Relaxed point defects in ZnBe3Te4 (P-43m)

Each is one defect in a periodic cell, named by the atoms that it adds and removes. Nearby atoms may have rearranged, and its site needn't be the most stable one. Unless it was free, the lattice is the bulk crystal's, which may come from another functional.

In in place of one Be atom (Be17InTe24Zn6, charge +1), relaxed in r2SCAN:
48
Lattice="-5.7768 -5.7768 5.7768 -5.7768 5.7768 5.7768 -5.7768 0 -11.5537" pbc="T T T"
Te -7.446 1.328 -7.111
Be -8.602 -2.869 -5.819
Zn -5.726 -0.067 -5.721
Be -8.732 2.907 -5.731
Te -9.885 -4.45 -4.441
Te -10.078 1.494 -4.251
Te -7.272 -1.518 -4.247
In -11.555 -2.894 -2.89
Be -5.766 -2.888 -2.859
Be -2.89 -0.011 -2.888
Be -8.596 0.063 -2.898
Be -11.556 2.9 -2.889
Te -7.265 -4.281 -1.491
Te -4.276 -1.493 -1.494
Te -13.033 1.496 -1.526
Te -7.244 1.528 -1.491
Te -10.043 4.271 -1.51
Te -9.88 -1.345 -1.335
Zn -5.777 -0.011 -0.002
Be -8.66 2.897 0.004
Be -8.593 -2.914 0.067
Zn -11.583 0.054 0.058
Te -10.041 -4.282 1.503
Te -13.032 -1.532 1.489
Te -7.257 -1.486 1.534
Te -1.512 -1.502 1.509
Te -10.051 1.528 1.518
Te -4.291 1.496 1.492
Te -7.279 4.286 1.492
Be -11.536 -2.896 2.876
Be -5.799 -2.896 2.902
Be -14.371 -0.053 2.916
Be -2.962 -0.052 2.863
Be -8.668 0.016 2.888
Be -5.793 2.889 2.859
Te -10.076 -1.488 4.243
Te -4.284 4.256 4.247
Te -7.293 -4.281 4.275
Te -4.3 -1.533 4.288
Te -7.287 1.53 4.257
Be -8.741 -2.913 5.713
Zn -5.752 0.056 5.713
Zn -5.829 5.711 5.718
Zn -11.553 -0.011 5.778
Be -8.675 2.898 5.777
Te -7.452 -1.341 7.11
Te -10.09 1.528 7.27
Be -8.738 0.063 8.676

In in place of one Be atom (Be17InTe24Zn6, charge -1), relaxed in r2SCAN:
48
Lattice="-5.7768 -5.7768 5.7768 -5.7768 5.7768 5.7768 -5.7768 0 -11.5537" pbc="T T T"
Te -7.521 1.13 -7.117
Be -8.744 2.796 -5.75
Zn -11.486 -5.737 -5.721
Be -8.685 -2.962 -5.708
Zn -5.727 -0.1 -5.747
Te -10.083 -4.236 -4.193
Te -7.236 -1.55 -4.246
Te -10.1 1.456 -4.201
Be -2.891 -0.005 -2.921
Be -8.516 0.059 -2.887
Be -11.587 2.884 -2.864
In -12.396 -1.987 -1.975
Te -7.24 -4.313 -1.515
Te -4.263 -1.493 -1.506
Te -13.05 1.503 -1.489
Te -7.177 1.571 -1.521
Te -10.028 4.263 -1.533
Te -9.633 -1.326 -1.325
Zn -11.487 -0.001 0.012
Zn -5.765 0 -0.009
Be -8.637 2.903 -0.032
Be -8.509 -2.906 0.054
Te -10.033 -4.273 1.451
Te -13.078 -1.516 1.471
Te -10.019 1.546 1.511
Te -4.278 1.491 1.49
Te -7.261 4.296 1.459
Te -7.203 -1.494 1.553
Be -11.539 -2.848 2.807
Be -14.46 0.017 2.833
Be -5.784 2.91 2.849
Be -5.802 -2.927 2.921
Be -2.99 -0.157 2.862
Be -8.633 0.032 2.862
Be -11.528 2.876 2.918
Te -10.072 -1.484 4.162
Te -7.252 1.536 4.235
Te -7.29 -4.334 4.265
Te -4.323 -1.61 4.304
Te -4.295 4.267 4.26
Be -8.763 -2.93 5.636
Zn -11.513 -0.014 5.739
Zn -5.733 0.031 5.715
Be -8.653 2.89 5.761
Te -7.508 -1.358 6.925
Te -7.269 4.257 7.248
Te -10.091 1.533 7.258
Be -8.698 0.017 8.604

In in place of one Be atom (Be35InTe48Zn12, atomic moments summing to 0.6 μB), relaxed in r2SCAN:
96
Lattice="5.7768 11.5537 5.7768 5.7768 5.7768 -11.5537 -5.7768 11.5537 -5.7768" pbc="T T T"
Be 0.004 14.448 -14.438
Te 4.258 13.072 -13.06
Te 1.498 15.854 -13.058
Be 2.885 14.452 -11.557
Zn -0.001 17.299 -11.502
Be 2.961 20.223 -11.501
Te 4.052 10.241 -10.235
Te 1.467 13.1 -10.075
Te 4.283 15.83 -10.059
Te 1.507 18.84 -10.059
Te -1.516 15.814 -10.025
Te 7.278 18.818 -10.048
Te 4.315 21.616 -10.019
Be -2.869 11.546 -8.678
Be 2.809 11.61 -8.667
Be 5.779 14.437 -8.665
Be 0.008 14.458 -8.68
Be 2.892 17.323 -8.67
Be 0 20.217 -8.664
Be 5.778 20.205 -8.666
Be 2.887 23.109 -8.654
In 5.789 8.603 -8.646
Te 1.486 10.052 -7.274
Te -1.443 13.049 -7.334
Te 4.265 13.055 -7.286
Te 1.504 15.837 -7.281
Te 7.278 15.824 -7.275
Te 4.275 18.824 -7.285
Te 10.045 18.833 -7.274
Te 1.497 21.61 -7.276
Te 7.241 21.607 -7.313
Te 4.27 24.622 -7.277
Te 7.518 10.274 -7.084
Te 3.979 7.059 -7.046
Zn -0.011 11.552 -5.776
Be -2.785 14.438 -5.849
Be 2.883 14.439 -5.778
Be 8.676 14.452 -5.767
Zn 0.012 17.336 -5.78
Zn 5.77 17.321 -5.786
Be 2.896 20.214 -5.786
Be 8.594 20.212 -5.826
Zn 5.775 23.115 -5.792
Be 2.785 8.657 -5.694
Zn 5.755 11.607 -5.73
Te -3.997 12.839 -4.514
Te -1.45 10.004 -4.281
Te 4.27 10.044 -4.284
Te 1.498 13.045 -4.28
Te -1.476 15.835 -4.28
Te 4.272 15.822 -4.281
Te 10.053 15.847 -4.262
Te 1.519 18.823 -4.29
Te 7.26 18.82 -4.279
Te 4.288 21.605 -4.295
Te 1.45 7.253 -4.208
Te 7.278 13.084 -4.245
Be 0 2.883 -2.882
Be 2.882 5.761 -2.868
Be -0.006 8.646 -2.857
Be -2.8 11.485 -2.895
Be 2.876 11.532 -2.888
Be 0.014 14.437 -2.888
Be 5.738 14.419 -2.869
Be 2.891 17.317 -2.891
Be 8.561 17.25 -2.876
Be -2.792 17.399 -2.886
Be 0.045 20.23 -2.914
Be 5.771 20.213 -2.89
Te 1.5 4.263 -1.481
Te 4.279 7.275 -1.499
Te 1.5 10.045 -1.489
Te 4.246 13.034 -1.499
Te -1.487 13.053 -1.501
Te 1.503 15.827 -1.494
Te 7.209 15.776 -1.477
Te 4.277 18.82 -1.505
Te -1.437 18.891 -1.499
Te 1.525 21.59 -1.531
Zn -0.01 23.061 -0.053
Zn 0.018 5.822 -0.029
Be 2.895 8.662 0.004
Zn 0.008 11.551 -0.002
Zn 5.766 11.554 -0.002
Be 2.882 14.431 0.011
Be 8.652 14.431 0.015
Zn 0.01 17.334 -0.002
Zn 5.762 17.327 0.014
Be 2.9 20.207 -0.005
Te 1.515 7.278 1.51
Te 4.285 10.052 1.497
Te 7.269 13.041 1.507
Te 4.268 15.824 1.508
Te 1.503 18.839 1.501
Be 2.893 11.541 2.89
Be 2.884 17.328 2.885

In in place of one Be atom (Be17InTe24Zn6, charge -1), relaxed in HSE06:
48
Lattice="-5.7768 -5.7768 5.7768 -5.7768 5.7768 5.7768 -5.7768 0 -11.5537" pbc="T T T"
Te -7.545 1.125 -7.102
Zn -11.484 -5.741 -5.724
Be -8.672 -2.959 -5.715
Zn -5.724 -0.099 -5.75
Be -8.749 2.802 -5.746
Te -10.051 -4.244 -4.204
Te -7.241 -1.546 -4.242
Te -10.096 1.461 -4.2
Be -2.891 -0.005 -2.919
Be -8.511 0.067 -2.885
Be -11.585 2.887 -2.865
In -12.418 -1.982 -1.969
Te -7.237 -4.31 -1.511
Te -4.259 -1.495 -1.509
Te -13.048 1.507 -1.497
Te -7.179 1.58 -1.522
Te -10.017 4.258 -1.541
Te -9.617 -1.316 -1.316
Zn -11.488 0.003 0.009
Zn -5.771 0 -0.007
Be -8.639 2.902 -0.029
Be -8.505 -2.904 0.059
Te -10.027 -4.269 1.458
Te -13.078 -1.521 1.468
Te -10.02 1.548 1.513
Te -4.276 1.49 1.492
Te -7.267 4.292 1.465
Te -7.207 -1.501 1.561
Be -11.54 -2.847 2.805
Be -14.444 0.013 2.833
Be -5.787 2.904 2.847
Be -5.803 -2.929 2.923
Be -2.995 -0.162 2.863
Be -8.634 0.031 2.861
Be -11.53 2.88 2.918
Te -10.066 -1.492 4.153
Te -7.26 1.536 4.234
Te -4.293 4.254 4.249
Te -7.295 -4.332 4.265
Te -4.315 -1.622 4.297
Be -8.771 -2.932 5.632
Zn -11.506 -0.017 5.747
Zn -5.731 0.026 5.709
Be -8.655 2.891 5.761
Te -7.536 -1.344 6.913
Te -10.085 1.542 7.267
Te -7.276 4.253 7.252
Be -8.704 0.019 8.607

In in place of one Be atom (Be17InTe24Zn6, atomic moments summing to 0.6 μB), loosely relaxed in HSE06:
48
Lattice="-5.7768 -5.7768 5.7768 -5.7768 5.7768 5.7768 -5.7768 0 -11.5537" pbc="T T T"
Te -7.296 -1.496 -10.032
Te -10.088 -1.574 -7.24
Te -7.541 1.251 -7.065
Be -8.582 -2.907 -5.811
Zn -5.741 -0.062 -5.732
Be -8.753 2.869 -5.739
Te -9.798 -4.515 -4.478
Te -7.267 -1.523 -4.238
Te -10.081 1.495 -4.227
In -11.56 -2.884 -2.882
Be -5.771 -2.885 -2.855
Be -2.892 -0.012 -2.887
Be -8.569 0.077 -2.876
Be -11.559 2.894 -2.89
Te -7.264 -4.28 -1.493
Te -4.276 -1.499 -1.492
Te -13.029 1.494 -1.548
Te -7.218 1.563 -1.505
Te -10.035 4.27 -1.527
Te -9.768 -1.282 -1.278
Zn -11.561 0.05 0.041
Zn -5.792 -0.008 0.002
Be -8.659 2.906 -0.007
Be -8.57 -2.888 0.074
Te -10.022 -4.279 1.497
Te -13.024 -1.567 1.46
Te -10.048 1.549 1.523
Te -4.297 1.495 1.497
Te -7.281 4.282 1.495
Te -7.25 -1.487 1.57
Be -11.521 -2.885 2.843
Be -5.814 -2.893 2.934
Be -14.341 -0.076 2.885
Be -2.996 -0.078 2.894
Be -8.668 0.033 2.888
Be -5.792 2.891 2.859
Te -10.079 -1.489 4.208
Te -4.287 4.251 4.235
Te -7.315 -4.279 4.281
Te -7.287 1.544 4.257
Be -8.764 -2.89 5.71
Zn -5.767 0.044 5.734
Zn -5.809 5.724 5.728
Zn -11.546 -0.01 5.772
Be -8.673 2.906 5.788
Te -7.561 -1.284 7.056
Te -10.116 1.556 7.278
Be -8.763 0.076 8.652
